Relaxed structures from a DFT study of the reaction AsH3(g) → AsH2* + H* (dissociative adsorption; AsH2 goes to the Si atom and H to the Ge atom) at two neighbouring rebonded atoms at a step's foot (bare Si and bare Ge) on otherwise H-covered Si(001)-2×1 with rebonded SB steps

They can include metastable forms and reference structures, such as a clean host or a free molecule. Learned potentials proposed many of the starting structures, and made any amorphous part.

A slab (GeH90Si203), relaxed in r2SCAN+rVV10 with the first 128 atoms held:
294
Lattice="15.3748 0 0 0 30.7495 0 0 0 25" pbc="T T F"
H 1.922 0.789 6
H 5.766 0.789 6
H 9.609 0.789 6
H 13.453 0.789 6
H 1.922 3.055 6
H 5.766 3.055 6
H 9.609 3.055 6
H 13.453 3.055 6
H 1.922 4.633 6
H 5.766 4.633 6
H 9.609 4.633 6
H 13.453 4.633 6
H 1.922 6.899 6
H 5.766 6.899 6
H 9.609 6.899 6
H 13.453 6.899 6
H 1.922 8.476 6
H 5.766 8.476 6
H 9.609 8.476 6
H 13.453 8.476 6
H 1.922 10.742 6
H 5.766 10.742 6
H 9.609 10.742 6
H 13.453 10.742 6
H 1.922 12.32 6
H 5.766 12.32 6
H 9.609 12.32 6
H 13.453 12.32 6
H 1.922 14.586 6
H 5.766 14.586 6
H 9.609 14.586 6
H 13.453 14.586 6
H 1.922 16.164 6
H 5.766 16.164 6
H 9.609 16.164 6
H 13.453 16.164 6
H 1.922 18.43 6
H 5.766 18.43 6
H 9.609 18.43 6
H 13.453 18.43 6
H 1.922 20.007 6
H 5.766 20.007 6
H 9.609 20.007 6
H 13.453 20.007 6
H 1.922 22.273 6
H 5.766 22.273 6
H 9.609 22.273 6
H 13.453 22.273 6
H 1.922 23.851 6
H 5.766 23.851 6
H 9.609 23.851 6
H 13.453 23.851 6
H 1.922 26.117 6
H 5.766 26.117 6
H 9.609 26.117 6
H 13.453 26.117 6
H 1.922 27.695 6
H 5.766 27.695 6
H 9.609 27.695 6
H 13.453 27.695 6
H 1.922 29.961 6
H 5.766 29.961 6
H 9.609 29.961 6
H 13.453 29.961 6
Si 1.922 1.922 6.968
Si 5.766 1.922 6.968
Si 9.609 1.922 6.968
Si 13.453 1.922 6.968
Si 1.922 5.766 6.968
Si 5.766 5.766 6.968
Si 9.609 5.766 6.968
Si 13.453 5.766 6.968
Si 1.922 9.609 6.968
Si 5.766 9.609 6.968
Si 9.609 9.609 6.968
Si 13.453 9.609 6.968
Si 1.922 13.453 6.968
Si 5.766 13.453 6.968
Si 9.609 13.453 6.968
Si 13.453 13.453 6.968
Si 1.922 17.297 6.968
Si 5.766 17.297 6.968
Si 9.609 17.297 6.968
Si 13.453 17.297 6.968
Si 1.922 21.14 6.968
Si 5.766 21.14 6.968
Si 9.609 21.14 6.968
Si 13.453 21.14 6.968
Si 1.922 24.984 6.968
Si 5.766 24.984 6.968
Si 9.609 24.984 6.968
Si 13.453 24.984 6.968
Si 1.922 28.828 6.968
Si 5.766 28.828 6.968
Si 9.609 28.828 6.968
Si 13.453 28.828 6.968
Si 0 1.922 8.327
Si 3.844 1.922 8.327
Si 7.687 1.922 8.327
Si 11.531 1.922 8.327
Si 0 5.766 8.327
Si 3.844 5.766 8.327
Si 7.687 5.766 8.327
Si 11.531 5.766 8.327
Si 0 9.609 8.327
Si 3.844 9.609 8.327
Si 7.687 9.609 8.327
Si 11.531 9.609 8.327
Si 0 13.453 8.327
Si 3.844 13.453 8.327
Si 7.687 13.453 8.327
Si 11.531 13.453 8.327
Si 0 17.297 8.327
Si 3.844 17.297 8.327
Si 7.687 17.297 8.327
Si 11.531 17.297 8.327
Si 0 21.14 8.327
Si 3.844 21.14 8.327
Si 7.687 21.14 8.327
Si 11.531 21.14 8.327
Si 0 24.984 8.327
Si 3.844 24.984 8.327
Si 7.687 24.984 8.327
Si 11.531 24.984 8.327
Si 0 28.828 8.327
Si 3.844 28.828 8.327
Si 7.687 28.828 8.327
Si 11.531 28.828 8.327
Si 0.001 3.843 9.63
Si 3.844 3.844 9.629
Si 7.685 3.843 9.629
Si 11.53 3.843 9.63
Si 3.874 11.529 9.611
Si 7.682 11.519 9.637
Si 11.542 11.525 9.622
Si 15.369 11.527 9.611
Si 3.863 26.911 9.615
Si 7.667 26.911 9.615
Si 11.551 26.911 9.616
Si 15.355 26.911 9.616
Si 3.872 15.381 9.667
Si 7.658 15.383 9.668
Si 11.554 15.381 9.669
Si 15.355 15.383 9.666
Si 3.876 19.219 9.71
Si 7.652 19.22 9.709
Si 11.563 19.219 9.711
Si 15.342 19.219 9.711
Si 3.868 23.057 9.668
Si 7.662 23.057 9.668
Si 11.556 23.057 9.669
Si 15.35 23.057 9.669
Si 0.007 7.713 9.784
Si 3.848 7.717 9.794
Si 7.671 7.713 9.79
Si 11.522 7.718 9.794
Si 3.845 30.719 9.794
Si 7.685 30.719 9.794
Si 11.533 30.719 9.795
Si 15.373 30.719 9.795
Si 1.922 3.843 10.944
Si 5.764 3.846 10.945
Si 9.606 3.839 10.942
Si 13.453 3.84 10.942
Si 1.933 11.498 10.866
Si 9.631 11.495 10.934
Si 13.453 11.596 10.942
Si 1.922 26.94 10.869
Si 9.609 26.941 10.868
Si 5.771 11.574 10.96
Si 1.925 15.382 10.952
Si 9.605 15.392 10.951
Si 1.922 19.219 11.006
Si 9.607 19.224 11.004
Si 1.922 23.057 10.953
Si 9.608 23.059 10.951
Si 5.765 26.858 10.957
Si 13.453 26.858 10.958
Si 5.765 15.423 11.077
Si 13.456 15.442 11.065
Si 5.765 23.011 11.072
Si 13.453 23.011 11.072
Si 9.591 7.745 11.23
Si 1.922 7.757 11.232
Si 13.457 7.754 11.217
Si 5.764 19.22 11.173
Si 13.452 19.222 11.174
Si 1.922 30.679 11.234
Si 5.765 30.66 11.245
Si 9.609 30.679 11.234
Si 13.453 30.659 11.245
Si 5.76 7.793 11.251
Si 1.934 13.394 12.158
Si 9.585 13.422 12.181
Si 1.922 25.044 12.161
Si 9.609 25.045 12.161
Si 5.779 13.464 12.339
Si 13.47 13.488 12.33
Si 1.923 17.27 12.303
Si 9.602 17.278 12.304
Si 1.921 21.168 12.304
Si 9.607 21.173 12.303
Si 5.765 24.968 12.337
Si 13.453 24.968 12.338
Si 1.922 2.01 12.428
Si 5.764 2.004 12.425
Si 9.607 2.008 12.429
Si 13.452 2.002 12.427
Si 1.922 5.678 12.427
Si 5.764 5.691 12.422
Si 9.601 5.67 12.426
Si 13.454 5.678 12.425
Si 1.927 9.848 12.521
Si 13.496 9.845 12.507
Si 1.922 28.588 12.525
Si 9.609 28.589 12.525
Si 9.421 9.784 12.583
Si 5.798 9.889 12.564
Si 5.764 17.274 12.553
Si 13.453 17.278 12.558
Si 5.764 21.167 12.554
Si 13.452 21.168 12.556
Si 5.765 28.559 12.559
Si 13.453 28.558 12.559
Ge 11.452 10.684 13.489
Si 11.473 13.243 13.544
Si 3.845 2.64 13.641
Si 7.683 2.638 13.642
Si 11.531 2.641 13.64
Si 15.373 2.637 13.641
Si 0 5.048 13.641
Si 7.679 5.049 13.643
Si 3.847 5.051 13.64
Si 11.529 5.052 13.637
Si 0.072 13.139 13.562
Si 3.791 13.124 13.565
Si 7.745 13.106 13.592
Si 0.062 25.304 13.567
Si 3.781 25.304 13.567
Si 7.749 25.306 13.566
Si 11.468 25.307 13.567
Si 0.027 10.643 13.723
Si 3.832 10.62 13.726
Si 0.024 27.802 13.736
Si 3.82 27.802 13.736
Si 7.71 27.804 13.736
Si 11.507 27.804 13.736
Si 0.117 17.182 13.804
Si 3.729 17.18 13.803
Si 7.797 17.188 13.806
Si 11.411 17.205 13.802
Si 0.115 21.257 13.804
Si 3.728 21.257 13.803
Si 7.801 21.263 13.802
Si 11.414 21.266 13.802
Si 7.64 10.556 13.966
Si 0.719 15.07 14.901
Si 3.14 15.061 14.895
Si 8.372 15.07 14.896
Si 10.793 15.118 14.921
Si 0.712 23.37 14.901
Si 3.132 23.37 14.9
Si 8.397 23.375 14.9
Si 10.818 23.377 14.901
H -0.001 2.112 15.039
H 3.844 2.114 15.039
H 7.684 2.109 15.039
H 11.531 2.119 15.039
H 3.843 5.577 15.038
H 7.686 5.576 15.04
H 11.53 5.582 15.033
H 15.371 5.576 15.038
Si 0.716 19.22 14.981
Si 3.13 19.218 14.979
Si 8.396 19.227 14.98
Si 10.811 19.236 14.982
H 0.01 10.14 15.128
H 3.802 10.138 15.139
H 0.039 28.294 15.146
H 3.804 28.294 15.146
H 7.727 28.295 15.145
H 11.491 28.296 15.145
H 0.231 15.064 16.313
H 3.619 15.067 16.31
H 7.9 15.092 16.314
H 11.3 15.099 16.325
H 0.227 23.37 16.314
H 3.617 23.369 16.313
H 7.912 23.373 16.313
H 11.303 23.374 16.313
H 0.222 19.219 16.391
H 3.623 19.219 16.39
H 7.904 19.229 16.39
H 11.308 19.23 16.391

A slab (GeH90Si203), relaxed in r2SCAN+rVV10 with the first 128 atoms held:
294
Lattice="15.3748 0 0 0 30.7495 0 0 0 25" pbc="T T F"
H 1.922 0.789 6
H 5.766 0.789 6
H 9.609 0.789 6
H 13.453 0.789 6
H 1.922 3.055 6
H 5.766 3.055 6
H 9.609 3.055 6
H 13.453 3.055 6
H 1.922 4.633 6
H 5.766 4.633 6
H 9.609 4.633 6
H 13.453 4.633 6
H 1.922 6.899 6
H 5.766 6.899 6
H 9.609 6.899 6
H 13.453 6.899 6
H 1.922 8.476 6
H 5.766 8.476 6
H 9.609 8.476 6
H 13.453 8.476 6
H 1.922 10.742 6
H 5.766 10.742 6
H 9.609 10.742 6
H 13.453 10.742 6
H 1.922 12.32 6
H 5.766 12.32 6
H 9.609 12.32 6
H 13.453 12.32 6
H 1.922 14.586 6
H 5.766 14.586 6
H 9.609 14.586 6
H 13.453 14.586 6
H 1.922 16.164 6
H 5.766 16.164 6
H 9.609 16.164 6
H 13.453 16.164 6
H 1.922 18.43 6
H 5.766 18.43 6
H 9.609 18.43 6
H 13.453 18.43 6
H 1.922 20.007 6
H 5.766 20.007 6
H 9.609 20.007 6
H 13.453 20.007 6
H 1.922 22.273 6
H 5.766 22.273 6
H 9.609 22.273 6
H 13.453 22.273 6
H 1.922 23.851 6
H 5.766 23.851 6
H 9.609 23.851 6
H 13.453 23.851 6
H 1.922 26.117 6
H 5.766 26.117 6
H 9.609 26.117 6
H 13.453 26.117 6
H 1.922 27.695 6
H 5.766 27.695 6
H 9.609 27.695 6
H 13.453 27.695 6
H 1.922 29.961 6
H 5.766 29.961 6
H 9.609 29.961 6
H 13.453 29.961 6
Si 1.922 1.922 6.968
Si 5.766 1.922 6.968
Si 9.609 1.922 6.968
Si 13.453 1.922 6.968
Si 1.922 5.766 6.968
Si 5.766 5.766 6.968
Si 9.609 5.766 6.968
Si 13.453 5.766 6.968
Si 1.922 9.609 6.968
Si 5.766 9.609 6.968
Si 9.609 9.609 6.968
Si 13.453 9.609 6.968
Si 1.922 13.453 6.968
Si 5.766 13.453 6.968
Si 9.609 13.453 6.968
Si 13.453 13.453 6.968
Si 1.922 17.297 6.968
Si 5.766 17.297 6.968
Si 9.609 17.297 6.968
Si 13.453 17.297 6.968
Si 1.922 21.14 6.968
Si 5.766 21.14 6.968
Si 9.609 21.14 6.968
Si 13.453 21.14 6.968
Si 1.922 24.984 6.968
Si 5.766 24.984 6.968
Si 9.609 24.984 6.968
Si 13.453 24.984 6.968
Si 1.922 28.828 6.968
Si 5.766 28.828 6.968
Si 9.609 28.828 6.968
Si 13.453 28.828 6.968
Si 0 1.922 8.327
Si 3.844 1.922 8.327
Si 7.687 1.922 8.327
Si 11.531 1.922 8.327
Si 0 5.766 8.327
Si 3.844 5.766 8.327
Si 7.687 5.766 8.327
Si 11.531 5.766 8.327
Si 0 9.609 8.327
Si 3.844 9.609 8.327
Si 7.687 9.609 8.327
Si 11.531 9.609 8.327
Si 0 13.453 8.327
Si 3.844 13.453 8.327
Si 7.687 13.453 8.327
Si 11.531 13.453 8.327
Si 0 17.297 8.327
Si 3.844 17.297 8.327
Si 7.687 17.297 8.327
Si 11.531 17.297 8.327
Si 0 21.14 8.327
Si 3.844 21.14 8.327
Si 7.687 21.14 8.327
Si 11.531 21.14 8.327
Si 0 24.984 8.327
Si 3.844 24.984 8.327
Si 7.687 24.984 8.327
Si 11.531 24.984 8.327
Si 0 28.828 8.327
Si 3.844 28.828 8.327
Si 7.687 28.828 8.327
Si 11.531 28.828 8.327
Si 0 3.843 9.629
Si 3.843 3.844 9.63
Si 7.687 3.843 9.629
Si 11.531 3.843 9.63
Si 3.862 11.527 9.613
Si 7.676 11.525 9.624
Si 11.551 11.524 9.623
Si 15.353 11.528 9.616
Si 3.863 26.911 9.615
Si 7.668 26.911 9.615
Si 11.551 26.911 9.615
Si 15.355 26.911 9.615
Si 3.867 15.381 9.668
Si 7.661 15.382 9.668
Si 11.557 15.381 9.669
Si 15.351 15.381 9.667
Si 3.876 19.219 9.71
Si 7.653 19.219 9.71
Si 11.564 19.219 9.71
Si 15.342 19.219 9.71
Si 3.868 23.057 9.668
Si 7.662 23.057 9.668
Si 11.556 23.057 9.668
Si 15.35 23.057 9.668
Si 0.002 7.715 9.79
Si 3.844 7.716 9.792
Si 7.682 7.715 9.79
Si 11.534 7.717 9.794
Si 3.846 30.719 9.794
Si 7.685 30.719 9.794
Si 11.533 30.719 9.794
Si 15.373 30.719 9.794
Si 1.922 3.843 10.944
Si 5.765 3.842 10.944
Si 9.609 3.839 10.943
Si 13.453 3.841 10.944
Si 1.922 11.498 10.866
Si 9.616 11.494 10.896
Si 1.922 26.94 10.869
Si 9.609 26.941 10.868
Si 5.768 11.581 10.956
Si 13.45 11.579 10.965
Si 1.922 15.381 10.953
Si 9.608 15.387 10.952
Si 1.921 19.219 11.006
Si 9.608 19.223 11.004
Si 1.921 23.056 10.953
Si 9.609 23.058 10.951
Si 5.765 26.858 10.957
Si 13.453 26.858 10.957
Si 5.764 15.432 11.072
Si 13.455 15.43 11.073
Si 5.765 23.01 11.072
Si 13.453 23.01 11.072
Si 9.604 7.745 11.228
Si 1.923 7.756 11.233
Si 5.763 7.772 11.24
Si 13.459 7.77 11.237
Si 5.764 19.221 11.173
Si 13.453 19.22 11.174
Si 1.922 30.679 11.234
Si 5.765 30.659 11.244
Si 9.609 30.679 11.234
Si 13.453 30.659 11.245
Si 1.922 13.393 12.159
Si 9.617 13.405 12.169
Si 1.921 25.043 12.161
Si 9.609 25.045 12.161
Si 5.759 13.474 12.335
Si 13.459 13.475 12.343
Si 1.921 17.269 12.304
Si 9.607 17.276 12.303
Si 1.921 21.168 12.304
Si 9.608 21.172 12.303
Si 5.765 24.968 12.338
Si 13.453 24.967 12.338
Si 1.922 2.009 12.428
Si 5.765 2.002 12.426
Si 9.609 2.008 12.429
Si 13.453 2.002 12.426
Si 1.922 5.677 12.428
Si 5.765 5.682 12.426
Si 9.608 5.671 12.427
Si 13.454 5.681 12.424
Si 1.926 9.848 12.519
Si 9.588 9.812 12.539
Si 13.48 9.859 12.546
Si 1.922 28.588 12.525
Si 9.609 28.589 12.525
Si 5.751 9.869 12.551
Si 5.763 17.276 12.555
Si 13.453 17.275 12.556
Si 5.764 21.167 12.555
Si 13.453 21.167 12.556
Si 5.765 28.558 12.559
Si 13.453 28.558 12.559
Si -0.001 2.637 13.641
Si 3.845 2.637 13.641
Si 7.685 2.636 13.641
Si 11.533 2.638 13.641
Si -0.001 5.048 13.641
Si 3.845 5.048 13.642
Si 7.685 5.047 13.642
Si 11.533 5.049 13.64
Si 0.067 13.13 13.569
Si 3.78 13.133 13.567
Si 7.748 13.158 13.56
Si 11.474 13.192 13.576
Si 0.062 25.304 13.567
Si 3.781 25.304 13.567
Si 7.749 25.306 13.566
Si 11.468 25.306 13.566
Si 0.034 10.628 13.731
Si 3.816 10.635 13.733
Si 7.693 10.654 13.677
Si 0.024 27.802 13.736
Si 3.82 27.802 13.736
Si 7.711 27.804 13.736
Si 11.507 27.804 13.736
Ge 11.516 10.622 13.785
Si 0.115 17.181 13.805
Si 3.727 17.182 13.804
Si 7.8 17.192 13.802
Si 11.414 17.201 13.803
Si 0.115 21.257 13.804
Si 3.727 21.257 13.804
Si 7.802 21.262 13.802
Si 11.415 21.265 13.802
Si 0.713 15.066 14.901
Si 3.133 15.068 14.9
Si 8.395 15.085 14.905
Si 10.816 15.104 14.91
Si 0.711 23.37 14.901
Si 3.132 23.37 14.9
Si 8.398 23.374 14.9
Si 10.819 23.376 14.9
H 0 2.11 15.039
H 3.844 2.111 15.039
H 7.686 2.11 15.039
H 11.532 2.113 15.039
H -0.001 5.574 15.039
H 3.844 5.574 15.039
H 7.687 5.574 15.039
H 11.532 5.576 15.037
Si 0.714 19.219 14.981
Si 3.129 19.22 14.981
Si 8.4 19.228 14.981
Si 10.814 19.234 14.981
H 0.048 10.136 15.14
H 3.802 10.141 15.141
H 0.039 28.294 15.146
H 3.804 28.294 15.146
H 7.727 28.295 15.145
H 11.491 28.295 15.145
H 0.229 15.067 16.314
H 3.618 15.068 16.313
H 7.903 15.083 16.316
H 11.302 15.102 16.323
H 0.227 23.37 16.314
H 3.616 23.37 16.314
H 7.913 23.373 16.313
H 11.304 23.373 16.313
H 0.221 19.219 16.391
H 3.622 19.219 16.39
H 7.905 19.226 16.39
H 11.309 19.229 16.39
